Relaxed structures from a DFT study of interstitial O in amorphous InGaZnO4

They can include metastable forms and reference structures, such as a clean host or a free molecule. Learned potentials proposed many of the starting structures, and made any amorphous part.

A periodic cell (24 Ga, 24 In, 97 O and 24 Zn atoms, charge -2), relaxed in HSE06:
169
Lattice="12.9318 0 0 0 12.9318 0 0 0 12.9318" pbc="T T T"
O 11.243 1.738 0.127
In 7.985 3.611 0.093
O 0.03 6.3 0.148
O 4.395 8.767 0.242
Zn 2.704 9.788 0.25
O 8.007 1.472 0.404
Zn 11.033 6.097 0.394
In 6.41 7.164 0.398
O 1.704 11.699 0.585
O 2.071 1.447 0.742
O 5.053 1.123 0.789
Ga 1.614 3.206 0.766
O 7.79 5.616 0.774
O 1.025 9.091 0.846
Ga 3.24 5.538 0.91
Ga 0.131 10.717 0.971
In 5.583 10.243 1.108
O 4.94 5.912 1.365
Ga 0.563 7.457 1.467
In 11.111 3.364 1.57
Ga 8.624 11.571 1.566
Zn 10.405 8.614 1.74
O 0.207 3.724 1.843
O 6.756 8.688 1.864
O 6.806 11.88 1.852
O 8.975 3.362 2.011
Zn 1.93 0.104 2.091
O 2.679 4.101 2.189
O 10.812 5.42 2.236
O 1.943 6.488 2.226
O 4.098 11.202 2.312
O 9.459 10.167 2.379
O 9.639 12.858 2.416
In 8.738 5.422 2.636
O 12.225 8.004 2.726
O 12.467 10.888 2.664
In 8.484 1.536 2.808
In 5.254 0.117 2.881
O 9.343 7.489 3.035
Zn 5.31 5.307 3.103
O 3.338 0.844 3.334
O 6.517 1.749 3.287
Ga 1.123 4.594 3.272
Zn 10.794 11.545 3.402
In 7.941 8.929 3.535
O 11.238 2.57 3.557
Zn 3.226 2.762 3.635
O 2.337 8.928 3.635
O 0.778 0.332 3.723
Ga 2.803 7.174 3.746
Zn 0.362 9.503 3.741
O 7.092 4.958 3.828
Ga 3.604 10.295 3.839
In 11.132 6.593 3.956
O 4.581 6.886 4.068
Ga 12.862 1.897 4.214
O 1.377 3.032 4.337
O 4.582 3.886 4.335
O 12.747 5.339 4.417
O 5.199 9.624 4.399
Ga 2.276 0.165 4.809
In 6.47 3.121 4.838
O 2.29 5.723 4.807
O 9.434 5.386 4.901
O 8.728 2.015 5.007
O 8.075 10.29 5.01
O 2.68 11.347 5.021
O 5.423 12.51 4.989
O 7.169 7.571 5.231
Ga 10.47 2.589 5.297
O 10.629 11.724 5.264
Ga 5.348 8.091 5.378
Ga 7.673 5.772 5.549
O 0.29 9.57 5.63
Zn 6.335 10.936 5.6
Zn 4.155 5.462 5.688
O 11.919 1.502 5.752
O 11.274 7.274 5.918
O 3.019 1.298 6.029
Ga 0.851 5.424 5.968
O 6.25 4.788 6.315
Ga 9.298 11.04 6.316
Zn 11.876 12.596 6.474
Zn 8.086 1.116 6.623
Zn 1.576 10.727 6.551
In 4.863 0.575 6.687
O 6.34 2.091 6.686
O 4.356 7.274 6.681
Ga 12.659 8.222 6.659
O 10.451 3.549 6.851
In 10.358 5.645 6.885
O 7.794 12.128 6.872
O 0.649 3.903 6.969
O 5.958 9.442 6.967
O 0.839 12.496 6.962
O 0.863 6.798 7.17
In 7.787 8.393 7.223
In 2.33 2.75 7.284
O 3.461 4.53 7.293
O 8.42 6.262 7.292
O 9.49 9.447 7.252
O 10.489 11.766 7.934
In 5.363 3.76 7.953
O 2.537 9.95 8.003
In 4.252 8.809 8.104
In 12.044 3.283 8.272
O 4.217 2.014 8.372
O 12.407 8.767 8.386
O 5.149 12.44 8.434
O 11.778 1.181 8.52
O 11.486 5.373 8.575
O 8.541 1.093 8.672
Zn 2.877 5.815 8.718
Zn 10.776 9.862 8.679
In 7.148 12.3 8.889
In 0.71 0.185 8.954
Ga 10.243 0.323 8.996
Zn 12.796 6.678 8.996
O 1.403 2.239 9.074
O 7.293 7.802 9.142
Zn 7.89 5.945 9.198
O 3.078 7.562 9.383
O 6.725 4.281 9.466
In 1.275 9.453 9.581
O 0.188 11.244 9.735
Ga 4.464 0.793 9.787
O 4.037 4.498 9.866
Zn 7.532 2.341 9.959
O 1.29 5.356 10.033
O 5.099 9.359 10.031
O 7.723 10.721 9.982
O 11.436 3.221 10.308
O 3.11 12.47 10.289
Ga 6.892 9.105 10.363
O 6.308 0.834 10.485
O 9.318 5.956 10.503
O 10.229 9.352 10.513
In 2.311 3.501 10.604
O 0.234 7.858 10.715
Zn 4.158 10.901 10.824
O 10.259 12.722 10.775
Ga 10.105 4.349 10.912
Ga 5.512 4.796 10.907
O 8.743 3.107 11.146
O 0.267 0.65 11.152
O 3.632 1.844 11.222
O 2.621 9.689 11.22
Zn 9.272 10.889 11.187
Zn 12.052 11.939 11.184
In 3.936 7.887 11.265
Zn 9.233 7.708 11.384
O 5.566 6.516 11.458
Ga 12.279 2.234 11.625
Ga 1.053 6.406 11.554
Zn 11.768 8.887 11.673
In 2.171 0.267 11.996
O 0.774 3.317 12.022
O 7.532 8.49 11.968
O 5.973 3.545 12.185
O 5.395 11.384 12.268
O 2.661 6.604 12.404
Zn 9.656 0.77 12.492
In 6.574 0.105 12.622
O 11.848 10.658 12.573
Ga 4.504 2.54 12.748
O 3.228 3.931 12.723
O 10.43 4.424 12.714
O 8.598 11.87 12.696
O 10.548 7.898 12.904

A periodic cell (24 Ga, 24 In, 96 O and 24 Zn atoms), relaxed in r2SCAN:
168
Lattice="12.9318 0 0 0 12.9318 0 0 0 12.9318" pbc="T T T"
O 10.565 7.866 0.011
In 7.94 3.599 0.054
O 11.214 1.647 0.161
O 0.101 6.194 0.282
O 4.403 8.749 0.268
Zn 2.72 9.808 0.296
O 7.995 1.463 0.402
Zn 11.075 6.073 0.383
In 6.394 7.184 0.377
O 1.697 11.683 0.631
O 7.822 5.631 0.686
O 5.042 1.075 0.775
O 2.142 1.4 0.76
Ga 1.583 3.125 0.816
Ga 3.272 5.498 0.875
O 1.025 9.083 0.86
Ga 0.113 10.71 0.984
In 5.602 10.243 1.106
O 4.97 5.868 1.349
In 11.048 3.306 1.533
Ga 0.589 7.463 1.526
Ga 8.652 11.543 1.566
Zn 10.445 8.609 1.773
O 6.823 11.887 1.827
O 6.794 8.677 1.867
O 0.146 3.201 2.041
O 8.96 3.356 2.006
Zn 1.897 0.08 2.149
O 2.595 4.127 2.128
O 10.841 5.356 2.237
O 1.984 6.534 2.333
O 4.08 11.213 2.275
O 9.506 10.157 2.4
O 9.622 12.866 2.44
In 8.731 5.454 2.548
In 8.355 1.496 2.724
O 12.491 10.938 2.7
In 5.166 0.132 2.844
O 12.233 8.02 2.771
Zn 5.348 5.351 3.106
O 9.382 7.442 3.109
O 6.406 1.794 3.225
O 3.228 0.807 3.393
Ga 1.413 4.826 3.416
Zn 10.861 11.684 3.443
In 7.98 8.944 3.54
Ga 0.06 2.28 3.709
O 2.336 9.017 3.695
O 0.612 0.524 3.778
O 11.184 2.587 3.816
Zn 3.278 2.683 3.756
O 7.141 5.018 3.838
Ga 2.891 7.305 3.797
Zn 0.358 9.535 3.78
Ga 3.616 10.396 3.862
In 11.177 6.554 3.967
O 4.656 6.942 4.064
O 4.572 3.942 4.302
O 1.491 3.194 4.429
O 12.824 5.356 4.4
O 5.216 9.682 4.385
In 6.456 3.121 4.834
O 9.529 5.116 4.944
O 2.344 5.834 4.872
Ga 2.005 0.206 4.985
O 8.554 2.219 4.984
O 8.127 10.342 4.997
O 2.587 11.403 4.995
O 5.415 12.515 4.951
Ga 10.088 3.273 5.113
O 7.229 7.579 5.246
O 10.644 11.937 5.316
Ga 5.402 8.16 5.39
Ga 7.676 5.758 5.569
Zn 6.382 10.989 5.577
Zn 4.228 5.514 5.722
O 0.193 9.588 5.681
O 3.015 1.38 5.987
Ga 0.867 5.447 6.013
O 11.261 7.169 5.972
O 6.222 4.817 6.314
Ga 9.318 11.086 6.319
Zn 1.593 10.67 6.518
Zn 8.111 1.193 6.618
In 4.832 0.567 6.654
O 6.307 2.1 6.715
O 4.362 7.331 6.663
Ga 12.607 8.204 6.708
Zn 11.902 12.43 6.66
O 7.812 12.189 6.841
O 0.898 12.588 6.794
O 10.59 3.489 6.857
O 5.998 9.478 6.945
O 0.628 3.901 6.956
In 10.414 5.605 7.077
O 0.828 6.79 7.24
In 7.834 8.414 7.22
O 9.568 9.436 7.182
In 2.352 2.805 7.292
O 3.46 4.595 7.304
O 8.454 6.221 7.281
In 5.354 3.752 7.968
O 2.534 10.001 8.008
O 10.467 11.708 7.979
In 4.264 8.847 8.098
O 11.841 1.052 8.226
In 12.149 3.207 8.348
O 4.161 2.016 8.372
O 5.132 12.429 8.421
O 12.369 8.703 8.452
O 8.586 1.135 8.644
Zn 10.743 9.822 8.714
O 11.488 5.271 8.797
Zn 2.878 5.833 8.767
In 7.157 12.324 8.867
In 0.868 0.152 8.957
Ga 10.28 0.348 8.969
O 1.33 2.279 9.07
Zn 12.794 6.649 9.086
O 7.299 7.8 9.123
Zn 7.862 5.944 9.226
O 3.012 7.611 9.386
O 6.729 4.283 9.475
In 1.28 9.402 9.591
O 0.175 11.228 9.624
Ga 4.452 0.783 9.761
Zn 7.55 2.346 9.943
O 4.019 4.489 9.871
O 7.753 10.719 9.94
O 5.096 9.372 10.024
O 1.283 5.337 10.088
O 3.001 12.479 10.174
O 11.365 2.985 10.285
Ga 6.901 9.116 10.347
O 6.317 0.836 10.454
O 9.307 5.937 10.515
O 10.219 9.317 10.539
In 2.294 3.484 10.657
O 10.293 12.734 10.74
O 0.225 7.821 10.794
Zn 4.118 10.926 10.769
Ga 10.155 4.321 10.852
Ga 5.498 4.792 10.912
O 0.285 0.612 11.135
O 8.759 3.108 11.141
Zn 12.07 11.896 11.126
O 3.622 1.789 11.216
O 2.606 9.726 11.25
Zn 9.284 10.876 11.175
In 3.923 7.912 11.271
O 5.556 6.524 11.433
Zn 9.226 7.672 11.421
Ga 1.047 6.37 11.631
Ga 12.264 2.158 11.674
Zn 11.762 8.875 11.7
In 2.188 0.205 12.018
O 7.536 8.507 11.96
O 0.715 3.306 12.101
O 5.947 3.518 12.176
O 5.343 11.381 12.227
O 2.675 6.608 12.434
Zn 9.638 0.738 12.453
In 6.573 0.072 12.597
O 10.584 4.391 12.645
O 11.854 10.658 12.557
Ga 4.486 2.497 12.75
O 3.218 3.89 12.705
O 8.618 11.857 12.682
